Relaxed crystal structures

CrVTe4 (P2/m), relaxed in r2SCAN:
{"group": "P2/m", "cell": {"a": 5.661, "b": 4.095, "c": 6.738, "beta": 87.28}, "sites": [["Cr", "1a", 0, 0, 0], ["V", "1h", 0.5, 0.5, 0.5], ["Te", "2m", 0.2095, 0, 0.3698], ["Te", "2n", 0.7199, 0.5, 0.137]]}
